Relaxed crystal structures

AuSb4P5 (P-3m1), relaxed in r2SCAN+rVV10:
{"group": "P-3m1", "cell": {"a": 3.762, "c": 16.949}, "sites": [["Au", "1a", 0, 0, 0], ["Sb", "2c", 0, 0, 0.3029], ["Sb", "2d", "1/3", "2/3", 0.1021], ["P", "1b", 0, 0, 0.5], ["P", "2d", "1/3", "2/3", 0.4223], ["P", "2d", "1/3", "2/3", 0.7879]]}

AuSb4P5 (P2/m), relaxed in r2SCAN+rVV10:
{"group": "P2/m", "cell": {"a": 14.356, "b": 3.886, "c": 9.138, "beta": 101.97}, "sites": [["Au", "2n", 0.892, 0.5, 0.9953], ["P", "2m", 0.8519, 0, 0.8436], ["Sb", "2m", 0.9404, 0, 0.6321], ["Sb", "2m", 0.6816, 0, 0.6914], ["P", "2n", 0.0522, 0.5, 0.7469], ["P", "2n", 0.6321, 0.5, 0.8506], ["Sb", "2n", 0.201, 0.5, 0.6282], ["Sb", "2n", 0.4562, 0.5, 0.7136], ["P", "2m", 0.2537, 0, 0.8177], ["P", "2m", 0.4106, 0, 0.8749]]}

AuSb4P5 (P-1), relaxed in r2SCAN+rVV10:
{"group": "P-1", "cell": {"a": 6.509, "b": 4.379, "c": 67.491, "alpha": 87.78, "beta": 87.64, "gamma": 89.99}, "sites": [["P", "2i", -0.0067, 0.0719, 0.0159], ["P", "2i", 0.4932, 0.0719, 0.0158], ["P", "2i", 0.2432, 0.409, 0.0159], ["P", "2i", 0.7432, 0.409, 0.0158], ["P", "2i", 0.223, 0.8771, 0.0635], ["P", "2i", 0.723, 0.8773, 0.0635], ["P", "2i", -0.027, 0.5401, 0.0634], ["P", "2i", 0.4731, 0.5401, 0.0635], ["P", "2i", 0.2095, 0.0206, 0.0952], ["P", "2i", 0.7096, 0.0204, 0.0952], ["P", "2i", -0.0405, 0.3582, 0.0951], ["P", "2i", 0.4595, 0.3581, 0.0952], ["P", "2i", -0.0633, 0.8094, 0.1426], ["P", "2i", 0.4417, 0.8054, 0.1431], ["P", "2i", 0.1872, 0.4749, 0.143], ["P", "2i", 0.6911, 0.4673, 0.1429], ["P", "2i", -0.0799, 0.9373, 0.1755], ["P", "2i", 0.4286, 0.9416, 0.175], ["P", "2i", 0.1736, 0.2703, 0.1748], ["P", "2i", 0.6746, 0.2894, 0.176], ["Au", "2i", -0.0891, 0.8633, 0.2158], ["Au", "2i", 0.3977, 0.8714, 0.2254], ["Au", "2i", 0.1874, 0.3821, 0.2091], ["Au", "2i", 0.652, 0.3603, 0.2139], ["Sb", "2i", -0.1553, 0.4182, 0.2515], ["Sb", "2i", 0.2895, 0.3697, 0.2483], ["Sb", "2i", 0.3693, 0.868, 0.2861], ["Sb", "2i", 0.8124, 0.8899, 0.2815], ["Sb", "2i", -0.1088, 0.3628, 0.3187], ["Sb", "2i", 0.3383, 0.3504, 0.3153], ["Sb", "2i", 0.4177, 0.8364, 0.3524], ["Sb", "2i", 0.863, 0.8434, 0.3481], ["Sb", "2i", -0.0578, 0.3191, 0.3855], ["Sb", "2i", 0.3885, 0.3176, 0.3815], ["Sb", "2i", 0.4669, 0.7985, 0.4189], ["Sb", "2i", 0.9127, 0.8012, 0.4147], ["Sb", "2i", -0.0091, 0.2788, 0.4521], ["Sb", "2i", 0.4371, 0.2801, 0.448], ["Sb", "2i", 0.5151, 0.7591, 0.4855], ["Sb", "2i", 0.9612, 0.7609, 0.4813]]}

AuSb2 (Pnnm), no spin, relaxed in r2SCAN+rVV10:
{"group": "Pnnm", "cell": {"a": 5.424, "b": 6.733, "c": 4.294}, "sites": [["Au", "2a", 0, 0, 0], ["Sb", "4g", 0.2131, 0.3721, 0]]}

AuSb4P5 (P-1), relaxed in r2SCAN+rVV10:
{"group": "P-1", "cell": {"a": 6.658, "b": 4.358, "c": 66.622, "alpha": 92.04, "beta": 88.07, "gamma": 89.95}, "sites": [["P", "2i", 0.9947, 0.0905, 0.016], ["P", "2i", 0.4947, 0.0905, 0.016], ["P", "2i", 0.2445, 0.4268, 0.016], ["P", "2i", 0.7445, 0.4269, 0.016], ["P", "2i", 0.2291, 0.9511, 0.0641], ["P", "2i", 0.729, 0.9513, 0.0641], ["P", "2i", 0.9792, 0.6149, 0.0641], ["P", "2i", 0.4793, 0.6149, 0.0641], ["P", "2i", 0.2184, 0.1318, 0.0961], ["P", "2i", 0.7184, 0.1323, 0.0962], ["P", "2i", 0.9685, 0.4687, 0.0961], ["P", "2i", 0.468, 0.4686, 0.0961], ["P", "2i", 0.9516, 0.9889, 0.1444], ["P", "2i", 0.452, 0.9877, 0.1443], ["P", "2i", 0.2013, 0.6538, 0.1446], ["P", "2i", 0.7022, 0.6517, 0.1438], ["P", "2i", 0.9377, 0.1638, 0.1767], ["P", "2i", 0.4441, 0.1637, 0.1766], ["P", "2i", 0.1913, 0.4963, 0.1771], ["P", "2i", 0.6909, 0.5066, 0.1763], ["Au", "2i", 0.2217, 0.5927, 0.2145], ["Au", "2i", 0.6752, 0.1156, 0.2495], ["Au", "2i", 0.161, 0.634, 0.2883], ["Au", "2i", 0.6485, 0.1556, 0.3296], ["Sb", "2i", 0.6087, 0.5983, 0.2238], ["Sb", "2i", 0.0455, 0.1001, 0.2298], ["Sb", "2i", 0.2885, 0.1203, 0.2646], ["Sb", "2i", 0.7896, 0.6283, 0.2719], ["Sb", "2i", 0.5234, 0.6425, 0.3062], ["Sb", "2i", 0.027, 0.1472, 0.3121], ["Sb", "2i", 0.2737, 0.1665, 0.3474], ["Sb", "2i", 0.7716, 0.6684, 0.3524], ["Sb", "2i", 0.1431, 0.6813, 0.3738], ["Sb", "2i", 0.5742, 0.6911, 0.3909], ["Sb", "2i", 0.7003, 0.2052, 0.4164], ["Sb", "2i", 0.1374, 0.2041, 0.4159], ["Sb", "2i", 0.1376, 0.7204, 0.4456], ["Sb", "2i", 0.5672, 0.7238, 0.452], ["Sb", "2i", 0.5618, 0.2406, 0.4818], ["Sb", "2i", 0.9964, 0.2419, 0.4853]]}

AuSb4P5 (P21), relaxed in r2SCAN+rVV10:
{"group": "P2_1", "cell": {"a": 7.391, "b": 4.377, "c": 58.793, "beta": 90.39}, "sites": [["P", "2a", 0.1817, 0.0766, 0.9978], ["P", "2a", 0.9739, 0.9116, 0.0227], ["P", "2a", 0.3374, 0.4115, 0.0183], ["P", "2a", 0.1295, 0.5766, 0.0432], ["P", "2a", 0.493, 0.0766, 0.0388], ["P", "2a", 0.2851, 0.9115, 0.0637], ["P", "2a", 0.6486, 0.4115, 0.0593], ["P", "2a", 0.4407, 0.5762, 0.0842], ["P", "2a", 0.804, 0.0767, 0.0798], ["P", "2a", 0.5962, 0.9111, 0.1047], ["P", "2a", 0.9601, 0.4114, 0.1002], ["P", "2a", 0.7523, 0.576, 0.1252], ["P", "2a", 0.1157, 0.074, 0.1205], ["P", "2a", 0.9087, 0.9128, 0.1456], ["P", "2a", 0.2734, 0.4063, 0.141], ["P", "2a", 0.0647, 0.5718, 0.1656], ["P", "2a", 0.4404, 0.081, 0.1612], ["P", "2a", 0.2371, 0.8876, 0.1855], ["P", "2a", 0.5903, 0.4158, 0.1818], ["P", "2a", 0.3904, 0.5671, 0.2071], ["Au", "2a", 0.7887, 0.1527, 0.2048], ["Au", "2a", 0.5364, 0.8856, 0.2345], ["Au", "2a", 0.144, 0.2225, 0.2155], ["Au", "2a", 0.9338, 0.7035, 0.2306], ["Sb", "2a", 0.7223, 0.3326, 0.2594], ["Sb", "2a", 0.2138, 0.794, 0.2632], ["Sb", "2a", 0.0454, 0.2779, 0.2893], ["Sb", "2a", 0.5446, 0.7663, 0.2908], ["Sb", "2a", 0.3895, 0.319, 0.3258], ["Sb", "2a", 0.8876, 0.8135, 0.3271], ["Sb", "2a", 0.7212, 0.3039, 0.3531], ["Sb", "2a", 0.2218, 0.7969, 0.353], ["Sb", "2a", 0.0665, 0.3304, 0.3902], ["Sb", "2a", 0.5651, 0.8251, 0.3909], ["Sb", "2a", 0.399, 0.3181, 0.4169], ["Sb", "2a", 0.9008, 0.8191, 0.4164], ["Sb", "2a", 0.7439, 0.3328, 0.4548], ["Sb", "2a", 0.2435, 0.8291, 0.4549], ["Sb", "2a", 0.0781, 0.3265, 0.4809], ["Sb", "2a", 0.5787, 0.8295, 0.4807]]}

Au2P7 (C2/m), no spin, relaxed in r2SCAN+rVV10:
{"group": "C2/m", "cell": {"a": 5.872, "b": 27.627, "c": 4.63, "beta": 109.26}, "sites": [["Au", "4e", 0.25, 0.25, 0], ["Au", "4h", 0, 0.173, 0.5], ["P", "4i", 0.3109, 0, 0.009], ["P", "8j", 0.1759, 0.3183, 0.6836], ["P", "8j", 0.187, 0.3808, 0.9853], ["P", "8j", 0.1876, 0.4409, 0.6679]]}

Au2P11 (C2/m), no spin, relaxed in r2SCAN+rVV10:
{"group": "C2/m", "cell": {"a": 5.862, "b": 40.819, "c": 4.604, "beta": 109.01}, "sites": [["Au", "4e", 0.25, 0.25, 0], ["Au", "4h", 0, 0.1978, 0.5], ["P", "4i", 0.6889, 0, 0.9872], ["P", "8j", 0.6893, 0.0403, 0.6666], ["P", "8j", 0.6892, 0.0804, 0.9892], ["P", "8j", 0.6878, 0.1205, 0.666], ["P", "8j", 0.6873, 0.1612, 0.9857], ["P", "8j", 0.6754, 0.2036, 0.6842]]}

AuSb4P5 (P2), relaxed in r2SCAN+rVV10:
{"group": "P2", "cell": {"a": 6.187, "b": 72.075, "c": 4.566, "beta": 99.98}, "sites": [["Au", "1d", 0.5, 0.067, 0.5], ["Au", "2e", 0.2501, 0.0929, -0.0001], ["Au", "1b", 0, 0.1188, 0.5], ["Au", "1b", 0, 0.8778, 0.5], ["Au", "2e", 0.2499, 0.9037, 0], ["Au", "1d", 0.5, 0.9297, 0.5], ["P", "2e", 0.173, -0.0017, 0.9524], ["P", "2e", 0.1723, 0.021, 0.6268], ["P", "2e", 0.1713, 0.0438, 0.9503], ["P", "2e", 0.1613, 0.0683, 0.6614], ["P", "2e", 0.6613, 0.1175, 0.6615], ["P", "2e", 0.6714, 0.142, 0.9503], ["P", "2e", 0.6721, 0.1648, 0.6256], ["P", "2e", 0.6722, 0.1875, 0.9509], ["P", "2e", 0.6735, 0.2107, 0.635], ["P", "2e", 0.677, 0.2329, 0.972], ["Sb", "2e", 0.7288, 0.2593, 0.6052], ["Sb", "2e", 0.7592, 0.2906, 0.9972], ["Sb", "2e", 0.7336, 0.3201, 0.559], ["Sb", "2e", 0.7644, 0.351, 0.9722], ["Sb", "2e", 0.7339, 0.381, 0.5433], ["Sb", "2e", 0.7652, 0.4115, 0.9645], ["Sb", "2e", 0.7342, 0.4417, 0.5395], ["Sb", "2e", 0.7655, 0.4721, 0.9625], ["Sb", "2e", 0.7343, 0.5024, 0.5386], ["Sb", "2e", 0.7656, 0.5328, 0.9619], ["Sb", "2e", 0.7343, 0.5632, 0.5384], ["Sb", "2e", 0.7652, 0.5934, 0.9631], ["Sb", "2e", 0.7343, 0.6239, 0.5412], ["Sb", "2e", 0.7653, 0.6538, 0.9701], ["Sb", "2e", 0.7346, 0.6848, 0.5589], ["Sb", "2e", 0.7487, 0.7144, 0.987], ["P", "2e", 0.6776, 0.7411, 0.6056], ["P", "2e", 0.6734, 0.7631, 0.9461], ["P", "2e", 0.6721, 0.7864, 0.6308], ["P", "2e", 0.6728, 0.8092, 0.9532], ["P", "2e", 0.6723, 0.8318, 0.6265], ["P", "2e", 0.6713, 0.8547, 0.9501], ["P", "2e", 0.6613, 0.8792, 0.6614], ["P", "2e", 0.1613, 0.9283, 0.6615], ["P", "2e", 0.1713, 0.9528, 0.9502], ["P", "2e", 0.1723, 0.9756, 0.6268]]}

AuSb4P5 (P1), relaxed in r2SCAN+rVV10:
{"group": "P1", "cell": {"a": 5.775, "b": 4.796, "c": 73.929, "alpha": 89.45, "beta": 89.65, "gamma": 108.7}, "sites": [["Au", "1a", 0, 0, 0], ["Au", "1a", 0.5, -0.0001, 0], ["Au", "1a", 0.7462, 0.4944, 0.0282], ["Au", "1a", 0.7776, 0.5409, 0.7866], ["Au", "1a", 0.0236, 0.0353, 0.8148], ["Au", "1a", 0.5237, 0.0358, 0.8149], ["Au", "1a", 0.2697, 0.5303, 0.843], ["Au", "1a", 0.2538, 0.5054, 0.9718], ["P", "1a", 0.4213, 0.6774, 0.0251], ["P", "1a", 0.0717, 0.3125, 0.025], ["P", "1a", 0.4305, 0.9661, 0.0483], ["P", "1a", 0.0558, 0.0142, 0.0483], ["P", "1a", 0.4271, 0.6522, 0.0706], ["P", "1a", 0.0521, 0.3188, 0.0706], ["P", "1a", 0.4246, 0.9569, 0.0928], ["P", "1a", 0.0472, 0.0046, 0.0927], ["P", "1a", 0.4225, 0.6384, 0.1147], ["P", "1a", 0.0411, 0.3135, 0.1145], ["P", "1a", 0.415, 0.9509, 0.1365], ["P", "1a", 0.0398, -0.0085, 0.1363], ["P", "1a", 0.3882, 0.6647, 0.1603], ["P", "1a", 0.0534, 0.2687, 0.1599], ["Sb", "1a", 0.2134, 0.9622, 0.1834], ["Sb", "1a", 0.7203, 0.4624, 0.1879], ["Sb", "1a", 0.4971, 0.7096, 0.217], ["Sb", "1a", 0.9288, 0.215, 0.2172], ["Sb", "1a", 0.6955, 0.4551, 0.2467], ["Sb", "1a", 0.2299, -0.0331, 0.2494], ["Sb", "1a", -0.0088, 0.2182, 0.2792], ["Sb", "1a", 0.4353, 0.7166, 0.2783], ["Sb", "1a", 0.1921, 0.9593, 0.3088], ["Sb", "1a", 0.7352, 0.468, 0.3094], ["Sb", "1a", 0.4869, 0.7217, 0.3403], ["Sb", "1a", 0.9397, 0.2187, 0.3388], ["Sb", "1a", 0.6913, 0.4676, 0.3701], ["Sb", "1a", 0.2397, -0.0263, 0.3698], ["Sb", "1a", -0.0116, 0.2244, 0.401], ["Sb", "1a", 0.4384, 0.7189, 0.3995], ["Sb", "1a", 0.1908, 0.9744, 0.4309], ["Sb", "1a", 0.7385, 0.4798, 0.431], ["Sb", "1a", 0.4899, 0.7241, 0.4615], ["Sb", "1a", 0.937, 0.2212, 0.4605], ["Sb", "1a", 0.6925, 0.4786, 0.4912], ["Sb", "1a", 0.2381, -0.0139, 0.4929], ["Sb", "1a", -0.0102, 0.2243, 0.522], ["Sb", "1a", 0.431, 0.7235, 0.5224], ["Sb", "1a", 0.195, 0.9848, 0.5517], ["Sb", "1a", 0.7449, 0.4944, 0.5563], ["Sb", "1a", 0.494, 0.7358, 0.5839], ["Sb", "1a", 0.9415, 0.2359, 0.5857], ["Sb", "1a", 0.7332, 0.5324, 0.613], ["Sb", "1a", 0.3153, 0.043, 0.6243], ["Sb", "1a", 0.087, 0.3398, 0.6497], ["Sb", "1a", 0.5574, 0.7997, 0.6512], ["P", "1a", 0.4969, 0.0734, 0.6794], ["P", "1a", 0.1124, 0.0603, 0.6789], ["P", "1a", 0.4897, 0.7296, 0.7], ["P", "1a", 0.1076, 0.3953, 0.6996], ["P", "1a", 0.4797, 1.03, 0.7223], ["P", "1a", 0.1041, 0.083, 0.722], ["P", "1a", 0.4738, 0.7168, 0.7444], ["P", "1a", 0.0991, 0.3854, 0.7442], ["P", "1a", 0.4688, 1.022, 0.7667], ["P", "1a", 0.0941, 0.0699, 0.7665], ["P", "1a", 0.4523, 0.7231, 0.7899], ["P", "1a", 0.1028, 0.3582, 0.7897], ["P", "1a", 0.9451, 0.7137, 0.8399], ["P", "1a", 0.5956, 0.3489, 0.8399], ["P", "1a", 0.955, 1.0025, 0.8631], ["P", "1a", 0.5802, 0.0512, 0.8632], ["P", "1a", 0.9527, 0.6889, 0.8854], ["P", "1a", 0.5771, 0.3562, 0.8854], ["P", "1a", 0.9509, 0.9968, 0.9074], ["P", "1a", 0.5733, 0.0396, 0.9074], ["P", "1a", 0.9471, 0.6802, 0.9294], ["P", "1a", 0.5714, 0.3474, 0.9294], ["P", "1a", 0.9437, 0.9849, 0.9517], ["P", "1a", 0.569, 0.0337, 0.9517], ["P", "1a", 0.9281, 0.6871, 0.975], ["P", "1a", 0.5786, 0.3222, 0.975]]}

AuSb4P5 (P1), relaxed in r2SCAN+rVV10:
{"group": "P1", "cell": {"a": 10.903, "b": 4.58, "c": 39.983, "alpha": 91.22, "beta": 81.28, "gamma": 86.55}, "sites": [["Au", "1a", 0.379, 0.126, 0.4873], ["Au", "1a", 0.8833, 0.631, 0.4815], ["Au", "1a", 0.2238, 0.7592, 0.541], ["Au", "1a", 0.7283, 0.27, 0.5384], ["Au", "1a", 0.9762, 1.0135, 0.5388], ["Au", "1a", 0.4766, 0.5163, 0.5398], ["Au", "1a", 0.0697, 0.3991, 0.5965], ["Au", "1a", 0.5736, 0.9053, 0.5928], ["P", "1a", 0.3113, 0.6236, 0.2771], ["P", "1a", 0.1307, 0.8963, 0.2832], ["P", "1a", 0.8309, 0.3037, 0.2774], ["P", "1a", 0.6334, 0.4823, 0.2795], ["P", "1a", 0.3065, 0.3528, 0.3225], ["P", "1a", 0.1126, 0.2103, 0.3256], ["P", "1a", 0.8091, 0.9737, 0.3182], ["P", "1a", 0.6147, 0.8157, 0.3211], ["P", "1a", 0.2929, 0.7023, 0.3632], ["P", "1a", 0.0974, 0.8996, 0.3666], ["P", "1a", 0.7872, 0.2912, 0.3618], ["P", "1a", 0.5946, 0.4971, 0.3625], ["P", "1a", 0.2701, 0.4001, 0.4059], ["P", "1a", 0.0785, 0.2512, 0.4058], ["P", "1a", 0.7686, 0.9647, 0.4024], ["P", "1a", 0.5758, 0.8188, 0.4052], ["P", "1a", 0.2501, 0.7464, 0.4472], ["P", "1a", 0.0593, 0.9571, 0.4485], ["P", "1a", 0.7447, 0.2823, 0.446], ["P", "1a", 0.5545, 0.4922, 0.4461], ["P", "1a", 0.2149, 0.4755, 0.492], ["P", "1a", 0.0379, 0.2789, 0.4911], ["P", "1a", 0.7177, 0.9873, 0.4896], ["P", "1a", 0.5405, 0.7838, 0.4913], ["P", "1a", 0.4127, 0.248, 0.5882], ["P", "1a", 0.2358, 0.0448, 0.5897], ["P", "1a", 0.9155, 0.7514, 0.5869], ["P", "1a", 0.7377, 0.5545, 0.5872], ["P", "1a", 0.397, 0.5412, 0.6333], ["P", "1a", 0.2075, 0.7539, 0.6336], ["P", "1a", 0.8971, 0.073, 0.6292], ["P", "1a", 0.7052, 0.2793, 0.6318], ["P", "1a", 0.3767, 0.223, 0.6751], ["P", "1a", 0.1838, 0.0671, 0.678], ["P", "1a", 0.8812, 0.769, 0.671], ["P", "1a", 0.6893, 0.6278, 0.6731], ["P", "1a", 0.3583, 0.5581, 0.7166], ["P", "1a", 0.1608, 0.7322, 0.7183], ["P", "1a", 0.8615, 0.0862, 0.7132], ["P", "1a", 0.6816, 0.359, 0.7186], ["Sb", "1a", 0.8079, 0.6689, 0.7565], ["Sb", "1a", 0.374, 0.1701, 0.7617], ["Sb", "1a", 0.108, 0.0983, 0.7711], ["Sb", "1a", 0.6839, 0.1694, 0.7985], ["Sb", "1a", 1.0044, 0.6764, 0.8218], ["Sb", "1a", 0.4501, 0.5295, 0.8143], ["Sb", "1a", 0.8098, 0.1048, 0.8553], ["Sb", "1a", 0.3055, 0.1553, 0.8588], ["Sb", "1a", 0.1204, 0.6333, 0.8835], ["Sb", "1a", 0.638, 0.7001, 0.8883], ["Sb", "1a", 0.9536, 0.2321, 0.9208], ["Sb", "1a", 0.4419, 0.1585, 0.9155], ["Sb", "1a", 0.2741, 0.7595, 0.9519], ["Sb", "1a", 0.7585, 0.683, 0.9479], ["Sb", "1a", 0.0799, 0.2145, 0.9797], ["Sb", "1a", 0.5917, 0.2839, 0.9844], ["Sb", "1a", 0.1837, 0.309, 0.2402], ["Sb", "1a", 0.6137, 0.8689, 0.2346], ["Sb", "1a", 0.8794, 0.9394, 0.2245], ["Sb", "1a", 0.301, 0.8217, 0.1969], ["Sb", "1a", -0.0131, 0.3567, 0.1737], ["Sb", "1a", 0.542, 0.5059, 0.1819], ["Sb", "1a", 0.1802, 0.9255, 0.1397], ["Sb", "1a", 0.6865, 0.8747, 0.1365], ["Sb", "1a", 0.8708, 0.3967, 0.112], ["Sb", "1a", 0.3539, 0.328, 0.1072], ["Sb", "1a", 0.0382, 0.7957, 0.0745], ["Sb", "1a", 0.5498, 0.8689, 0.0799], ["Sb", "1a", 0.7177, 0.2674, 0.0434], ["Sb", "1a", 0.2332, 0.3447, 0.0476], ["Sb", "1a", 0.912, 0.8131, 0.0155], ["Sb", "1a", 0.4, 0.7436, 0.011]]}

AuSb4P5 (P1), relaxed in r2SCAN+rVV10:
{"group": "P1", "cell": {"a": 6.182, "b": 4.559, "c": 71.175, "alpha": 89.23, "beta": 91.08, "gamma": 99.22}, "sites": [["Au", "1a", 0.074, 0.595, 0.1533], ["Au", "1a", 0.8309, 0.0676, 0.1764], ["Au", "1a", 0.334, 0.0582, 0.1831], ["Au", "1a", 0.606, 0.6176, 0.2086], ["Au", "1a", 1.0179, 0.3586, 0.8412], ["Au", "1a", 0.2586, 0.8836, 0.8168], ["Au", "1a", 0.756, 0.8833, 0.813], ["Au", "1a", 0.5019, 0.3884, 0.7887], ["P", "1a", 0.182, 0.9066, 0.9937], ["P", "1a", 0.8535, 0.0128, 0.0023], ["P", "1a", 0.2685, 0.5961, 0.0156], ["P", "1a", 0.94, 0.3496, 0.0244], ["P", "1a", 0.3547, 0.9326, 0.0377], ["P", "1a", 0.026, 0.039, 0.0463], ["P", "1a", 0.4401, 0.6224, 0.0598], ["P", "1a", 0.1099, 0.3755, 0.0683], ["P", "1a", 0.5224, -0.0418, 0.0822], ["P", "1a", 0.1911, 0.0624, 0.0901], ["P", "1a", 0.5974, 0.6461, 0.1048], ["P", "1a", 0.265, 0.4012, 0.112], ["P", "1a", 0.6688, -0.019, 0.1276], ["P", "1a", 0.3387, 0.0908, 0.1342], ["P", "1a", 0.7188, 0.7143, 0.1528], ["P", "1a", 0.4013, 0.3989, 0.1579], ["P", "1a", 0.2385, 0.6992, 0.2068], ["P", "1a", 0.9118, 0.3826, 0.2026], ["P", "1a", 0.1993, -0.0249, 0.2311], ["P", "1a", 0.8559, 0.0535, 0.2259], ["P", "1a", 0.7674, 0.3231, 0.9803], ["P", "1a", 0.0967, 0.5697, 0.9717], ["P", "1a", 0.6838, -0.0125, 0.958], ["P", "1a", 1.0141, 0.8815, 0.9499], ["P", "1a", 0.6029, 0.2982, 0.9356], ["P", "1a", 0.9352, 0.5458, 0.9279], ["P", "1a", 0.5273, 0.9645, 0.913], ["P", "1a", 0.8613, 0.8605, 0.9059], ["P", "1a", 0.4604, 0.2786, 0.8901], ["P", "1a", 0.7956, 0.5236, 0.884], ["P", "1a", 0.4007, 0.9479, 0.8669], ["P", "1a", 0.7352, 0.8405, 0.8617], ["P", "1a", 0.3661, 0.2204, 0.8415], ["P", "1a", 0.6839, 0.539, 0.8378], ["P", "1a", 0.8483, 0.2406, 0.7893], ["P", "1a", 0.1676, 0.5639, 0.7909], ["P", "1a", 0.8484, 0.9723, 0.764], ["P", "1a", 0.1909, 0.8546, 0.7657], ["P", "1a", 0.2079, 0.5215, 0.7432], ["P", "1a", 0.8543, 0.3222, 0.7418], ["Sb", "1a", 0.1843, 0.5796, 0.2575], ["Sb", "1a", 0.7287, 0.3859, 0.2522], ["Sb", "1a", 0.2179, -0.0112, 0.2877], ["Sb", "1a", 0.6935, 0.0051, 0.2856], ["Sb", "1a", 0.1949, 0.5439, 0.3173], ["Sb", "1a", 0.7271, 0.4371, 0.316], ["Sb", "1a", 0.2295, -0.0399, 0.3481], ["Sb", "1a", 0.7005, 0.0176, 0.3474], ["Sb", "1a", 0.2047, 0.523, 0.3783], ["Sb", "1a", 0.7367, 0.4398, 0.378], ["Sb", "1a", 0.2421, 0.941, 0.4091], ["Sb", "1a", 0.7114, 0.0132, 0.409], ["Sb", "1a", 0.2166, 0.5092, 0.4397], ["Sb", "1a", 0.7479, 0.4334, 0.4397], ["Sb", "1a", 0.2539, 0.9281, 0.4705], ["Sb", "1a", 0.7229, 0.0043, 0.4704], ["Sb", "1a", 0.2287, 0.4982, 0.5012], ["Sb", "1a", 0.7599, 0.424, 0.5012], ["Sb", "1a", 0.2657, 0.9172, 0.5319], ["Sb", "1a", 0.7346, -0.0061, 0.5319], ["Sb", "1a", 0.2409, 0.4879, 0.5627], ["Sb", "1a", 0.7719, 0.4135, 0.5626], ["Sb", "1a", 0.2771, 0.908, 0.5933], ["Sb", "1a", 0.7466, -0.0177, 0.5932], ["Sb", "1a", 0.2526, 0.4804, 0.6242], ["Sb", "1a", 0.7836, 0.4005, 0.624], ["Sb", "1a", 0.2889, 0.9042, 0.6546], ["Sb", "1a", 0.7581, 0.9651, 0.6543], ["Sb", "1a", 0.2638, 0.4872, 0.686], ["Sb", "1a", 0.7939, 0.374, 0.6854], ["Sb", "1a", 0.282, 0.9099, 0.7162], ["Sb", "1a", 0.7835, 0.9386, 0.7153]]}

AuSb4P5 (P-1), relaxed in r2SCAN+rVV10:
{"group": "P-1", "cell": {"a": 6.469, "b": 9.765, "c": 16.242, "alpha": 80.23, "beta": 86.44, "gamma": 73.69}, "sites": [["Au", "2i", 0.0696, 0.1388, 0.4904], ["Au", "2i", 0.4311, 0.8613, 0.5096], ["Sb", "2i", 0.0339, 0.5145, 0.9114], ["Sb", "2i", 0.1401, 0.203, 0.9029], ["Sb", "2i", 0.1419, 0.5412, 0.3193], ["Sb", "2i", 0.1929, 0.1344, 0.0809], ["Sb", "2i", 0.2991, 0.8205, 0.0964], ["Sb", "2i", 0.366, 0.8469, 0.9194], ["Sb", "2i", 0.3612, 0.4576, 0.6805], ["Sb", "2i", 0.4705, 0.5389, 0.912], ["P", "2i", 0.0353, 0.1649, 0.6325], ["P", "2i", 0.079, 0.1585, 0.3449], ["P", "2i", 0.156, 0.4344, 0.4774], ["P", "2i", 0.1774, 0.9498, 0.2937], ["P", "2i", 0.2108, 0.7243, 0.7267], ["P", "2i", 0.29, 0.2757, 0.2723], ["P", "2i", 0.3226, 0.0502, 0.707], ["P", "2i", 0.344, 0.5652, 0.5227], ["P", "2i", 0.4215, 0.8421, 0.655], ["P", "2i", 0.4654, 0.8351, 0.3675]]}

AuSbP5 (P21/m), no spin, relaxed in r2SCAN+rVV10:
{"group": "P2_1/m", "cell": {"a": 9.278, "b": 3.25, "c": 9.932, "beta": 99.12}, "sites": [["Au", "2e", 0.1387, 0.25, 0.0213], ["Sb", "2e", 0.458, 0.25, 0.7072], ["P", "2e", 0.1582, 0.25, 0.2593], ["P", "2e", 0.165, 0.25, 0.7889], ["P", "2e", 0.5671, 0.25, 0.9646], ["P", "2e", 0.724, 0.25, 0.6229], ["P", "2e", 0.9439, 0.25, 0.3364]]}
